Relaxed surfaces of C3Zr4Au2 (P-3m1)

Miller indices refer to the conventional cell with roughly a = 3.3 Å, c = 14.5 Å. A slab's termination, or an adsorbate's site, needn't be the most stable one. Unless it was free, the lattice is the bulk crystal's, which may come from another functional.

A (0001) slab (2 Au, 3 C and 4 Zr atoms), relaxed in r2SCAN:
9
Lattice="3.3516 0 0 -1.6758 2.9026 0 0 0 27.248" pbc="T T F"
Au 0 1.935 7.545
Zr 0 0 9.683
C 0 1.935 10.854
Zr 1.676 0.968 12.317
C 0 0 13.624
Zr 0 1.935 14.931
C 1.676 0.968 16.394
Zr 0 0 17.565
Au 1.676 0.968 19.703
